Relaxed crystal structures

Ag4Cu3F10 (Immm), relaxed in r2SCAN+U:
{"group": "Immm", "cell": {"a": 3.899, "b": 4.3, "c": 26.35}, "sites": [["Ag", "4i", 0, 0, 0.3009], ["Ag", "4i", 0, 0, 0.4313], ["Cu", "2a", 0, 0, 0], ["Cu", "4i", 0, 0, 0.1438], ["F", "2b", 0, 0.5, 0.5], ["F", "2d", 0.5, 0, 0.5], ["F", "4i", 0, 0, 0.0715], ["F", "4i", 0, 0, 0.215], ["F", "4j", 0.5, 0, 0.1419], ["F", "4j", 0.5, 0, 0.3629]]}

Cs8Cu6ReF18 (Fm-3m), relaxed in r2SCAN+U:
{"group": "Fm-3m", "cell": {"a": 19.125}, "sites": [["Re", "4a", 0, 0, 0], ["Cs", "32f", 0.1187, 0.1187, 0.1187], ["Cu", "24d", 0, 0.25, 0.25], ["F", "24e", 0.1026, 0, 0], ["F", "48h", 0, 0.1836, 0.1836]]}

CsCuF2 (Pa-3), relaxed in r2SCAN+U:
{"group": "Pa-3", "cell": {"a": 7.361}, "sites": [["Cs", "4a", 0, 0, 0], ["Cu", "4b", 0.5, 0.5, 0.5], ["F", "8c", 0.3589, 0.3589, 0.3589]]}

CsCuF4 (I4/mcm), relaxed in r2SCAN+U:
{"group": "I4/mcm", "cell": {"a": 6.186, "c": 12.295}, "sites": [["Cs", "4a", 0, 0, 0.25], ["Cu", "4d", 0, 0.5, 0], ["F", "16l", 0.1422, 0.6422, 0.1004]]}

CsCuF4 (C2/c), relaxed in r2SCAN+U:
{"group": "I2/c", "cell": {"a": 5.757, "b": 5.842, "c": 12.027, "beta": 87.88}, "sites": [["Cs", "4e", 0, 0.0201, 0.25], ["Cu", "4b", 0, 0.5, 0], ["F", "8f", 0.0155, 0.5489, 0.1439], ["F", "8f", 0.2219, 0.704, -0.0278]]}

CsCuF4 (I4/mcm), relaxed in PBE0:
{"group": "I4/mcm", "cell": {"a": 6.427, "c": 12.085}, "sites": [["Cs", "4a", 0, 0, 0.25], ["Cu", "4d", 0, 0.5, 0], ["F", "16l", 0.1359, 0.6359, 0.1017]]}

Cs8Cu6MnF30 (Fm-3m), relaxed in r2SCAN+U:
{"group": "Fm-3m", "cell": {"a": 18.991}, "sites": [["Mn", "4a", 0, 0, 0], ["Cs", "32f", 0.1285, 0.1285, 0.1285], ["Cu", "24d", 0, 0.25, 0.25], ["F", "24e", 0.096, 0, 0], ["F", "48h", 0, 0.185, 0.185], ["F", "48g", 0.0918, 0.25, 0.25]]}

CuTaF6 (R-3), relaxed in r2SCAN+U:
{"group": "R-3", "cell": {"a": 5.208, "c": 14.567}, "sites": [["Ta", "3a", 0, 0, 0], ["Cu", "3b", 0, 0, 0.5], ["F", "18f", 0.2886, 0.3083, 0.0761]]}

Cu8NiTa10F60 (Im-3m), relaxed in r2SCAN+U:
{"group": "Im-3m", "cell": {"a": 17.405}, "sites": [["Ni", "2a", 0, 0, 0], ["Ta", "12e", 0.2273, 0, 0], ["Ta", "8c", 0.25, 0.25, 0.25], ["Cu", "16f", 0.1505, 0.1505, 0.1505], ["F", "12e", 0.1132, 0, 0], ["F", "12e", 0.3329, 0, 0], ["F", "48k", 0.0772, 0.0772, 0.217], ["F", "48k", 0.2474, 0.2474, 0.1403]]}

Cu8NiTa10F60 (I4/m), relaxed in r2SCAN+U:
{"group": "I4/m", "cell": {"a": 14.592, "c": 18.131}, "sites": [["Ni", "2a", 0, 0, 0], ["Ta", "4e", 0, 0, 0.2223], ["Ta", "8h", 0.1419, 0.7832, 0], ["Ta", "8f", 0.25, 0.25, 0.25], ["Cu", "16i", 0.2517, -0.0116, 0.1603], ["F", "4e", 0, 0, 0.1121], ["F", "4e", 0, 0, 0.3237], ["F", "16i", 0.1248, -0.0368, 0.2151], ["F", "8h", 0.0349, 0.8689, 0], ["F", "8h", 0.2333, 0.6968, 0], ["F", "16i", 0.1919, 0.8582, 0.0742], ["F", "16i", 0.0699, 0.7186, 0.0735], ["F", "16i", 0.2862, 0.8686, 0.2121], ["F", "16i", 0.1261, 0.7667, 0.2173], ["F", "16i", 0.2789, 0.696, 0.1588]]}

Cu8MnTa10F60 (I4/m), relaxed in r2SCAN+U:
{"group": "I4/m", "cell": {"a": 14.591, "c": 18.122}, "sites": [["Mn", "2a", 0, 0, 0], ["Ta", "4e", 0, 0, 0.2281], ["Ta", "8h", 0.1403, 0.7761, 0], ["Ta", "8f", 0.25, 0.25, 0.25], ["Cu", "16i", 0.25, -0.011, 0.1611], ["F", "4e", 0, 0, 0.1181], ["F", "4e", 0, 0, 0.3296], ["F", "16i", 0.1252, -0.0355, 0.2202], ["F", "8h", 0.0331, 0.8613, 0], ["F", "8h", 0.2304, 0.6882, 0], ["F", "16i", 0.1902, 0.8517, 0.0739], ["F", "16i", 0.0679, 0.7128, 0.0742], ["F", "16i", 0.2859, 0.8678, 0.2105], ["F", "16i", 0.1261, 0.7661, 0.2171], ["F", "16i", 0.2789, 0.6941, 0.1595]]}

Cu8MnTa10F60 (P-1), relaxed in r2SCAN+U:
{"group": "P-1", "cell": {"a": 13.599, "b": 13.734, "c": 13.75, "alpha": 116.7, "beta": 95.78, "gamma": 116.28}, "sites": [["Cu", "2i", 0.1035, 0.2455, 0.831], ["Cu", "2i", 0.1461, 0.7418, 0.9134], ["Cu", "2i", 0.1666, 0.2653, 0.4148], ["Cu", "2i", 0.4112, 0.2418, 0.1483], ["Mn", "1a", 0, 0, 0], ["Ta", "1b", 0, 0, 0.5], ["Ta", "1c", 0, 0.5, 0], ["Ta", "1d", 0.5, 0, 0], ["Ta", "1h", 0.5, 0.5, 0.5], ["Ta", "2i", 0.1419, 0.9212, 0.7724], ["Ta", "2i", 0.22, 0.9979, 0.2138], ["Ta", "2i", 0.2258, 0.3717, 0.1465], ["F", "2i", 0.0037, 0.7876, 0.6276], ["F", "2i", 0.0174, 0.9065, 0.8413], ["F", "2i", 0.0218, 0.3617, 0.9108], ["F", "2i", 0.0728, 0.34, 0.1164], ["F", "2i", 0.0758, 0.1568, 0.6562], ["F", "2i", 0.0773, 0.9087, 0.2329], ["F", "2i", 0.0787, 0.582, 0.9235], ["F", "2i", 0.0956, 0.1044, 0.4488], ["F", "2i", 0.1153, 0.9629, 0.0732], ["F", "2i", 0.1166, 0.9691, 0.5337], ["F", "2i", 0.1257, 0.7829, 0.7898], ["F", "2i", 0.1382, 0.0569, 0.7733], ["F", "2i", 0.1448, 0.1781, 0.0462], ["F", "2i", 0.1464, 0.5894, 0.1195], ["F", "2i", 0.2026, 0.8386, 0.1058], ["F", "2i", 0.2188, 0.3568, 0.998], ["F", "2i", 0.2207, 0.3569, 0.2752], ["F", "2i", 0.2221, 0.1541, 0.2966], ["F", "2i", 0.2435, 0.9174, 0.6944], ["F", "2i", 0.2564, 0.0411, 0.926], ["F", "2i", 0.3114, 0.5506, 0.2307], ["F", "2i", 0.3139, 0.0298, 0.3445], ["F", "2i", 0.3355, 0.8903, 0.9676], ["F", "2i", 0.3413, 0.4102, 0.4964], ["F", "2i", 0.3491, 0.0897, 0.1798], ["F", "2i", 0.3656, 0.3647, 0.152], ["F", "2i", 0.4557, 0.3605, 0.3436], ["F", "2i", 0.4604, 0.5815, 0.439], ["F", "2i", 0.4596, 0.9738, 0.8518], ["F", "2i", 0.4943, 0.1541, 0.0677]]}

Cu9Ta10F60 (I4/m), relaxed in r2SCAN+U:
{"group": "I4/m", "cell": {"a": 14.65, "c": 18.042}, "sites": [["Cu", "2a", 0, 0, 0], ["Ta", "4e", 0, 0, 0.2344], ["Ta", "8h", 0.1393, 0.7862, 0], ["Ta", "8f", 0.25, 0.25, 0.25], ["Cu", "16i", 0.2442, -0.011, 0.1641], ["F", "4e", 0, 0, 0.1256], ["F", "4e", 0, 0, 0.3368], ["F", "16i", 0.1251, -0.0358, 0.2285], ["F", "8h", 0.0324, 0.8736, 0], ["F", "8h", 0.2297, 0.6999, 0], ["F", "16i", 0.1885, 0.8612, 0.0746], ["F", "16i", 0.0662, 0.7241, 0.0737], ["F", "16i", 0.2853, 0.8683, 0.2121], ["F", "16i", 0.1263, 0.7672, 0.2181], ["F", "16i", 0.2774, 0.6971, 0.1577]]}

Cu9Nb10F60 (I4/m), relaxed in r2SCAN+U:
{"group": "I4/m", "cell": {"a": 14.623, "c": 18.006}, "sites": [["Cu", "2a", 0, 0, 0], ["Nb", "4e", 0, 0, 0.235], ["Nb", "8h", 0.1383, 0.7852, 0], ["Nb", "8f", 0.25, 0.25, 0.25], ["Cu", "16i", 0.2434, -0.011, 0.1644], ["F", "4e", 0, 0, 0.1261], ["F", "4e", 0, 0, 0.3374], ["F", "16i", 0.1254, -0.0358, 0.229], ["F", "8h", 0.0311, 0.8732, 0], ["F", "8h", 0.2276, 0.6978, 0], ["F", "16i", 0.1875, 0.8601, 0.0747], ["F", "16i", 0.0642, 0.7238, 0.0739], ["F", "16i", 0.2853, 0.8686, 0.2117], ["F", "16i", 0.1259, 0.7667, 0.2181], ["F", "16i", 0.2775, 0.6968, 0.158]]}

CuNb2F12 (P-1), relaxed in r2SCAN+U:
{"group": "P-1", "cell": {"a": 4.997, "b": 5.147, "c": 9.344, "alpha": 88.06, "beta": 90.37, "gamma": 119.84}, "sites": [["Cu", "1a", 0, 0, 0], ["Nb", "2i", 0.3271, 0.6714, 0.263], ["F", "2i", 0.0589, 0.38, 0.1285], ["F", "2i", 0.6594, 0.727, 0.124], ["F", "2i", 0.2859, 0.9611, 0.1255], ["F", "2i", 0.6419, 0.9937, 0.3537], ["F", "2i", 0.0119, 0.6624, 0.3674], ["F", "2i", 0.3532, 0.3742, 0.3656]]}

Cu9Ta10F60 (P-1), relaxed in r2SCAN+U:
{"group": "P-1", "cell": {"a": 10.358, "b": 11.868, "c": 10.113, "alpha": 71.73, "beta": 105.44, "gamma": 102.79}, "sites": [["Cu", "1a", 0, 0, 0], ["Cu", "2i", 0.7996, 0.3968, 0.8018], ["Cu", "2i", 0.3029, 0.4038, 0.8033], ["Cu", "2i", 0.5974, 0.8021, 0.5977], ["Cu", "2i", 0.0996, 0.8068, 0.5899], ["Ta", "1g", 0, 0.5, 0.5], ["Ta", "1h", 0.5, 0.5, 0.5], ["Ta", "2i", 0.2016, 0.0982, 0.7068], ["Ta", "2i", 0.6936, 0.0996, 0.7058], ["Ta", "2i", 0.6009, 0.2943, 0.1033], ["Ta", "2i", 0.1022, 0.2999, 0.105], ["F", "2i", 0.9879, 0.1613, 0.0595], ["F", "2i", 0.9224, 0.8939, 0.1866], ["F", "2i", 0.2037, 0.001, 0.1324], ["F", "2i", 0.4851, 0.1595, 0.0639], ["F", "2i", 0.4238, 0.8835, 0.1933], ["F", "2i", 0.7063, 0.004, 0.1343], ["F", "2i", 0.784, 0.5612, 0.8496], ["F", "2i", 0.7242, 0.2915, 0.9943], ["F", "2i", 0.0021, 0.4001, 0.9407], ["F", "2i", 0.2875, 0.5617, 0.8538], ["F", "2i", 0.2211, 0.2924, 0.9937], ["F", "2i", 0.5024, 0.3965, 0.9384], ["F", "2i", 0.5806, 0.9617, 0.656], ["F", "2i", 0.513, 0.6934, 0.7813], ["F", "2i", 0.7951, 0.8001, 0.7307], ["F", "2i", 0.085, 0.9629, 0.6517], ["F", "2i", 0.0153, 0.6955, 0.7802], ["F", "2i", 0.291, 0.7989, 0.729], ["F", "2i", 0.3841, 0.3623, 0.4534], ["F", "2i", 0.3184, 0.0979, 0.5888], ["F", "2i", 0.5991, 0.2002, 0.5338], ["F", "2i", 0.8877, 0.3601, 0.4552], ["F", "2i", 0.8128, 0.0916, 0.5911], ["F", "2i", 0.0937, 0.1965, 0.5389], ["F", "2i", 0.1852, 0.7619, 0.2539], ["F", "2i", 0.1204, 0.4937, 0.3896], ["F", "2i", 0.403, 0.6014, 0.3338], ["F", "2i", 0.6915, 0.7582, 0.2537], ["F", "2i", 0.6202, 0.4908, 0.3909], ["F", "2i", 0.8991, 0.5982, 0.3337]]}

Cu9Ta10F60 (P-1), relaxed in r2SCAN+U:
{"group": "P-1", "cell": {"a": 5.179, "b": 5.19, "c": 48.116, "alpha": 90.13, "beta": 92.91, "gamma": 119.51}, "sites": [["Cu", "1a", 0, 0, 0], ["Cu", "2i", 0.1832, 0.108, 0.3037], ["Cu", "2i", 0.2118, 0.5948, 0.7975], ["Cu", "2i", 0.3941, 0.7026, 0.1012], ["Cu", "2i", 0.4035, 0.1963, 0.5924], ["Ta", "2i", 0.0912, 0.0539, 0.1519], ["Ta", "2i", 0.1249, 0.5457, 0.645], ["Ta", "2i", 0.3019, 0.1542, 0.4546], ["Ta", "2i", 0.3029, 0.6487, 0.9494], ["Ta", "2i", 0.4855, 0.7566, 0.2531], ["F", "2i", 0.0077, 0.8482, 0.4734], ["F", "2i", 0.0121, 0.8736, 0.5722], ["F", "2i", 0.0201, 0.3768, 0.0738], ["F", "2i", 0.0284, 0.3494, 0.9724], ["F", "2i", 0.0851, 0.3509, 0.1749], ["F", "2i", 0.0974, 0.7569, 0.1288], ["F", "2i", 0.1129, 0.8316, 0.669], ["F", "2i", 0.1409, 0.7636, 0.3322], ["F", "2i", 0.1553, 0.262, 0.6215], ["F", "2i", 0.1623, 0.7307, 0.2299], ["F", "2i", 0.1833, 0.2454, 0.8251], ["F", "2i", 0.1915, 0.2177, 0.7237], ["F", "2i", 0.2093, 0.4986, 0.3772], ["F", "2i", 0.2114, 0.458, 0.2762], ["F", "2i", 0.2318, 0.9716, 0.8713], ["F", "2i", 0.2399, 0.9443, 0.7699], ["F", "2i", 0.2968, 0.9457, 0.9725], ["F", "2i", 0.3091, 0.3517, 0.9263], ["F", "2i", 0.31, 0.8604, 0.428], ["F", "2i", 0.3109, 0.4636, 0.4744], ["F", "2i", 0.3657, 0.3531, 0.1288], ["F", "2i", 0.374, 0.3258, 0.0274], ["F", "2i", 0.3763, 0.8419, 0.5264], ["F", "2i", 0.3876, 0.8583, 0.6226], ["F", "2i", 0.4143, 0.0794, 0.175], ["F", "2i", 0.4226, 0.052, 0.0736], ["F", "2i", 0.4362, 0.5582, 0.572], ["F", "2i", 0.4509, 0.5743, 0.668], ["F", "2i", 0.4793, 0.0539, 0.2761], ["F", "2i", 0.4914, 0.4593, 0.23]]}
